Relaxed structures from a DFT study of the aqueous equilibrium [CeCl(H2O)7]³⁺ + Cl⁻ ⇌ [CeCl2(H2O)6]²⁺ + H2O

They can include metastable forms and fragments. Learned potentials proposed many of the starting structures.

A dissolved species (1 Ce, 2 Cl, 14 H and 7 O atoms, charge +2, singlet), relaxed in B3LYP-D4 in a continuum of water:
24
pbc="F F F"
Ce 0.204 -0.057 0.481
Cl 2.025 -1.547 1.657
Cl -0.253 0.845 2.911
O -1.139 -1.835 1.742
O -0.334 0.801 -1.826
O 2.098 -0.518 -1.182
O -2.256 0.082 0.199
O -0.448 2.428 0.33
O -0.357 -2.084 -0.857
O 2.107 1.534 0.742
H -0.991 -2.751 1.455
H -1.049 -1.843 2.709
H 0.364 1.328 -2.252
H -0.56 0.101 -2.46
H 1.859 -0.584 -2.121
H 2.676 -1.277 -0.999
H -2.687 0.948 0.114
H -2.767 -0.428 0.849
H -0.946 2.797 1.078
H -0.969 2.633 -0.464
H 0.108 -2.178 -1.705
H -1.303 -2.189 -1.056
H 1.798 2.437 0.551
H 2.82 1.356 0.105

A dissolved species (1 Ce, 2 Cl, 12 H and 6 O atoms, charge +2, singlet), relaxed in B3LYP-D4 in a continuum of water:
21
pbc="F F F"
Ce 0.058 0.363 -0.522
Cl -1.091 2.56 -1.363
Cl 1.236 0.504 -2.851
O -1.809 -0.525 -1.847
O 0.752 2.046 1.125
O -1.947 0.48 0.947
O 2.496 0.139 -0.115
O 0.302 -2.059 -0.899
O 0.455 -0.902 1.604
H -2.466 0.057 -2.263
H -2.31 -1.253 -1.439
H 1.389 1.76 1.802
H 0.091 2.591 1.584
H -2.704 1.031 0.686
H -1.765 0.697 1.877
H 3.089 -0.2 -0.805
H 2.731 -0.329 0.704
H 1.13 -2.466 -0.594
H 0.116 -2.439 -1.774
H 0.356 -0.371 2.412
H -0.108 -1.684 1.731

A dissolved species (1 Ce, 2 Cl, 10 H and 5 O atoms, charge +2, singlet), relaxed in B3LYP-D4 in a continuum of water:
18
pbc="F F F"
Ce -0.023 -0.406 -0.545
Cl 0.138 0.162 -3.073
Cl -0.342 -2.848 -1.318
O 1.266 -1.344 1.286
O -2.213 0.519 -1.073
O 0.035 1.767 0.515
O 2.308 0.19 -0.898
O -1.63 -1.058 1.192
H 0.998 -1.165 2.203
H 2.235 -1.423 1.28
H -2.35 1.212 -1.741
H -2.844 0.701 -0.355
H 0.9 2.212 0.539
H -0.608 2.424 0.195
H 2.864 0.4 -0.129
H 2.611 0.756 -1.628
H -1.392 -1.774 1.805
H -1.954 -0.325 1.745

A dissolved species (1 Ce, 2 Cl, 14 H and 7 O atoms, charge +2, singlet), relaxed in B3LYP-D4 in a continuum of water:
24
pbc="F F F"
Ce -0.517 -0.219 0.072
Cl -1.386 -2.661 0.552
Cl -3.092 0.329 0.103
O -0.928 0.032 2.498
O 1.145 -1.437 -1.347
O -1.484 -0.96 -2.154
O 0.049 1.239 -1.874
O -0.841 2.218 0.774
O 1.602 1.071 0.466
O 1.159 -1.47 1.595
H -2.395 -1.296 -2.17
H 2.362 0.726 -0.032
H -0.599 1.181 -2.596
H 2.103 -1.275 1.476
H -1.028 0.96 2.771
H 1.811 -1.969 -0.88
H -1.602 2.693 0.404
H 1.088 -2.438 1.619
H -0.179 -0.326 3.006
H 0.201 2.183 -1.709
H 1.639 -0.851 -1.946
H -0.943 -1.629 -2.605
H 1.897 1.131 1.391
H -0.061 2.766 0.585

A dissolved species (1 Ce, 2 Cl, 12 H and 6 O atoms, charge +2, singlet), relaxed in B3LYP-D4 in a continuum of water:
21
pbc="F F F"
Ce -0.446 -0.368 -0.311
Cl -0.434 -1.985 -2.355
Cl -3.011 -0.772 -0.125
O -0.673 -2.469 0.956
O 1.319 1.283 -0.787
O -1.342 1.824 0.475
O -1.172 1.02 -2.226
O 1.768 -1.49 -0.201
O 0.366 0.06 1.973
H 0.147 -2.819 1.344
H -1.363 -2.575 1.631
H 1.052 2.211 -0.9
H 2.084 1.289 -0.187
H -0.658 2.428 0.812
H -2.062 1.847 1.128
H -0.729 0.941 -3.087
H -1.229 1.971 -2.033
H 2.253 -1.689 -1.019
H 2.409 -1.073 0.399
H 0.999 -0.577 2.347
H 0.722 0.945 2.163

A dissolved species (1 Ce, 2 Cl, 14 H and 7 O atoms, charge +2, singlet), relaxed in B3LYP-D4 in a continuum of water:
24
pbc="F F F"
Ce 0.107 -0.108 0.35
Cl 0.54 -2.74 -0.121
Cl 0.224 1.612 2.341
O -2.244 0.482 1.009
O 1.186 -0.349 -1.922
O -0.702 1.822 -0.957
O 2.239 -0.761 1.459
O 1.986 1.51 -0.111
O -1.706 -0.995 -1.199
O -0.635 -1.425 2.332
H 0.799 0.221 -2.608
H -2.893 0.201 0.342
H -1.617 1.829 -1.284
H -1.886 -0.426 -1.966
H 2.61 -1.636 1.259
H -0.763 -2.38 2.209
H 2.326 1.468 -1.02
H 2.956 -0.12 1.313
H -2.468 1.396 1.247
H 1.213 -1.241 -2.304
H -1.558 -1.885 -1.559
H -0.147 2.17 -1.674
H 1.872 2.451 0.098
H -1.439 -1.097 2.768

A dissolved species (1 Ce, 2 Cl, 10 H and 5 O atoms, charge +2, singlet), relaxed in B3LYP-D4 in a continuum of water:
18
pbc="F F F"
Ce 0.573 0.506 -0.052
Cl 1.28 2.663 -1.31
Cl 3.003 0.453 0.825
O 1.147 -0.336 -2.256
O 0.929 -1.906 0.217
O 0.013 0.082 2.269
O -1.106 2.147 0.589
O -1.526 -0.448 -0.826
H -1.403 2.853 -0.01
H -2.286 -0.409 -0.219
H 0.931 0.126 -3.084
H 1.458 -2.27 0.947
H -0.63 0.626 2.755
H -0.11 -0.837 2.563
H 0.121 -2.446 0.171
H -1.899 1.825 1.052
H 1.023 -1.286 -2.423
H -1.518 -1.343 -1.207

A dissolved species (1 Ce, 2 Cl, 12 H and 6 O atoms, charge +2, singlet), relaxed in B3LYP-D4 in a continuum of water:
21
pbc="F F F"
Ce 0.301 -0.018 -0.527
Cl 0.374 -1.297 -2.797
Cl 2.458 1.132 -1.468
O -1.33 0.724 1.215
O -2.015 0.04 -1.446
O 1.504 0.526 1.562
O -0.832 -2.013 0.347
O 1.937 -1.835 -0.111
O -0.33 2.294 -1.068
H -2.355 -0.693 -1.985
H 1.116 1.215 2.127
H 2.516 -2.176 -0.811
H -1.341 0.201 2.034
H -1.733 -1.93 0.703
H -1.225 2.59 -0.83
H 2.491 -1.757 0.685
H -0.337 -2.579 0.962
H 2.463 0.68 1.563
H -2.682 0.208 -0.759
H 0.267 3.038 -0.884
H -1.249 1.653 1.489

A dissolved species with 12 outer waters (1 Ce, 2 Cl, 36 H and 18 O atoms, charge +2, singlet), relaxed in B3LYP-D4 in a continuum of water:
57
pbc="F F F"
Ce -0.922 -1.059 -1.596
Cl -0.618 -2.796 -3.589
Cl -3.367 -2.055 -1.428
O -0.736 -2.927 -0.084
O 0.657 0.655 -2.301
O -2.32 0.82 -1.039
O -1.83 0.025 -3.685
O 1.441 -1.898 -1.426
O -0.222 -0.123 0.549
H 0.134 -3.144 0.331
H -1.418 -3.085 0.629
H 0.262 1.463 -2.717
H 1.362 0.929 -1.658
H -1.987 1.753 -1.035
H -2.97 0.758 -0.283
H -1.51 -0.366 -4.513
H -1.599 0.985 -3.728
H 1.986 -1.637 -2.214
H 1.91 -1.538 -0.656
H 0.656 -0.471 0.879
H -0.111 0.869 0.567
O 0.415 2.486 0.727
H 1.302 2.297 0.351
H 0.538 2.577 1.706
O 2.194 -0.918 1.333
H 2.114 -1.889 1.472
H 2.357 -0.514 2.218
O -0.818 2.571 -3.467
H -0.518 3.211 -4.13
H -1.076 3.081 -2.662
O 0.692 2.468 3.42
H 1.04 3.263 3.851
H 1.36 1.765 3.596
O 1.582 -3.596 1.274
H 2.206 -4.164 0.793
H 1.37 -4.084 2.086
O 2.58 1.269 -0.48
H 3.473 1.502 -0.776
H 2.678 0.488 0.103
O 2.738 -0.859 -3.564
H 2.043 -0.174 -3.534
H 2.606 -1.32 -4.407
O -2.091 -0.599 2.518
H -1.779 -0.269 3.375
H -1.363 -0.418 1.875
O 2.509 0.371 3.752
H 3.417 0.669 3.922
H 2.282 -0.182 4.518
O -1.433 3.389 -0.974
H -2.039 4.05 -0.608
H -0.733 3.226 -0.29
O -4 0.691 1.042
H -4.186 1.578 1.385
H -3.392 0.278 1.702
O -2.446 -3.249 1.947
H -2.358 -2.331 2.301
H -2.06 -3.824 2.625

A dissolved species with 12 outer waters (1 Ce, 2 Cl, 36 H and 18 O atoms, charge +2, singlet), relaxed in B3LYP-D4 in a continuum of water:
57
pbc="F F F"
Ce -0.882 -0.853 -1.05
Cl -1.653 -2.825 -2.671
Cl -3.463 -0.49 -0.701
O -1.453 -2.595 0.588
O 1.29 0.275 -1.689
O -1.182 1.585 -0.643
O -1.169 0.143 -3.201
O 0.96 -2.471 -1.013
O -0.02 -0.265 1.169
H -0.687 -2.811 1.165
H -2.218 -2.457 1.217
H 1.172 1.171 -2.041
H 2.024 0.33 -1.016
H -0.372 2.142 -0.571
H -1.788 1.895 0.091
H -0.719 -0.211 -4.02
H -1.323 1.116 -3.31
H 1.402 -2.472 -1.892
H 1.696 -2.386 -0.351
H 0.35 -1.03 1.681
H 0.552 0.527 1.349
O -2.771 2.436 1.325
H -2.408 3.232 1.741
H -2.644 1.713 1.99
O -1.416 0.637 5.457
H -1.247 -0.2 5.918
H -0.588 1.135 5.549
O 1.564 1.849 1.666
H 1.611 2.258 2.543
H 1.337 2.561 1.022
O 2.044 -1.721 -3.469
H 1.966 -0.887 -2.954
H 2.984 -1.812 -3.689
O 0.899 3.381 -0.473
H 1.606 3.382 -1.139
H 0.563 4.291 -0.452
O -1.841 2.752 -3.105
H -1.161 3.411 -3.313
H -1.732 2.571 -2.147
O -2.231 0.254 2.856
H -1.899 0.39 3.776
H -1.438 0.059 2.309
O -3.363 -2.187 2.42
H -4.242 -2.075 2.026
H -3.066 -1.271 2.655
O 2.983 -2.25 0.77
H 3.228 -1.304 0.616
H 3.777 -2.778 0.595
O 3.237 0.372 0.163
H 2.807 0.96 0.832
H 4.073 0.799 -0.082
O 0.138 -0.9 -5.287
H 0.513 -0.231 -5.88
H 0.905 -1.25 -4.774
O 0.77 -2.577 2.284
H 1.685 -2.603 1.92
H 0.838 -2.714 3.241

A dissolved species with 12 outer waters (1 Ce, 2 Cl, 38 H and 19 O atoms, charge +2, singlet), relaxed in B3LYP-D4 in a continuum of water:
60
pbc="F F F"
Ce 0.655 0.251 2.299
Cl 2.66 -1.48 2.305
Cl 0.921 0.63 4.901
O -0.394 -1.765 3.449
O 0.646 1.341 0.218
O 1.695 -1.384 -1.66
O -1.715 0.543 2.182
O 0.157 2.725 2.658
O 0.048 -1.322 0.557
O 2.704 1.58 2.203
H -0.481 -2.561 2.882
H 0.018 -2.064 4.274
H 1.278 2.075 -0.024
H 0.124 1.128 -0.606
H 1.212 -1.324 -0.801
H 2.256 -2.171 -1.581
H -2.037 1.011 1.363
H -2.26 -0.29 2.244
H -0.342 2.959 3.457
H -0.356 3.084 1.915
H 0.035 -2.269 0.867
H -0.87 -1.181 0.183
H 2.52 2.52 2.046
H 3.411 1.314 1.541
O -1.426 -4.218 -1.04
H -1.197 -3.476 -1.642
H -1.132 -5.018 -1.501
O -0.692 1.048 -2.065
H -0.825 0.124 -2.349
H -0.046 1.436 -2.708
O -2.648 1.539 -0.139
H -3.419 2.141 -0.271
H -2.031 1.673 -0.887
O -2.427 -1.187 -0.474
H -2.669 -0.233 -0.474
H -2.155 -1.415 -1.383
O -0.838 -1.907 -2.669
H 0.123 -1.802 -2.475
H -0.905 -2.079 -3.62
O -0.345 -3.805 1.431
H 0.429 -4.381 1.529
H -0.762 -4.06 0.567
O 1.264 2.102 -3.639
H 2.027 1.682 -3.185
H 1.295 1.771 -4.549
O 3.252 0.837 -2.046
H 3.958 0.586 -2.662
H 2.705 0.018 -1.915
O 2.405 3.157 -0.616
H 1.993 3.814 -1.197
H 2.836 2.52 -1.22
O -4.835 3.175 -0.378
H -4.64 4.047 -0.758
H -5.527 2.81 -0.953
O -3.262 -1.679 2.088
H -3.058 -1.786 1.134
H -2.834 -2.432 2.524
O 4.556 0.867 0.453
H 4.13 0.825 -0.434
H 4.813 -0.046 0.651

A dissolved species with 12 outer waters (1 Ce, 2 Cl, 38 H and 19 O atoms, charge +2, singlet), relaxed in B3LYP-D4 in a continuum of water:
60
pbc="F F F"
Ce -0.14 0.773 1.491
Cl 1.184 -0.451 3.46
Cl -1.467 1.985 3.458
O -1.559 -1.012 2.393
O 0.159 1.19 -0.994
O 2.364 0.498 0.821
O -2.391 0.656 0.503
O -0.874 3.154 0.7
O 0.22 -1.318 0.163
O 1.485 2.511 2.279
H -1.323 -1.992 2.394
H -2.482 -0.955 2.1
H 0.214 2.141 -1.181
H -0.529 0.824 -1.631
H 2.546 0.774 -0.09
H 2.838 -0.365 0.948
H -2.694 1.403 -0.07
H -2.505 -0.179 -0.022
H -1.261 3.593 1.476
H -1.597 3.146 0.022
H 0.638 -2.133 0.568
H 0.772 -1.119 -0.611
H 1.486 3.379 1.793
H 2.322 2.082 2.024
O -3.022 2.305 -3.635
H -3.9 2.139 -4.014
H -2.599 2.936 -4.239
O 1.497 -3.427 1.152
H 1.645 -4.108 0.479
H 2.364 -2.956 1.257
O 1.35 4.795 0.813
H 1.987 4.792 0.082
H 0.533 4.398 0.447
O -2.985 2.856 -0.953
H -3.013 2.727 -1.932
H -3.779 3.36 -0.72
O -1.492 0.145 -2.792
H -0.881 -0.179 -3.499
H -2.043 0.853 -3.191
O 0.423 -0.734 -4.534
H 1.16 -0.532 -3.908
H 0.431 -1.697 -4.637
O 4.354 -1.285 3.877
H 3.512 -0.827 4.056
H 5.036 -0.605 4.002
O -2.3 -1.665 -0.897
H -2.173 -1.182 -1.746
H -1.389 -1.691 -0.525
O -1.046 -3.588 2.357
H -1.617 -3.874 1.603
H -0.126 -3.649 2.026
O 3.686 -1.831 1.298
H 4.057 -1.681 2.205
H 4.443 -2.032 0.726
O 2.246 0.109 -2.643
H 2.655 -0.593 -2.113
H 1.581 0.515 -2.049
O -2.775 -4.148 0.264
H -2.532 -4.886 -0.316
H -2.696 -3.344 -0.296
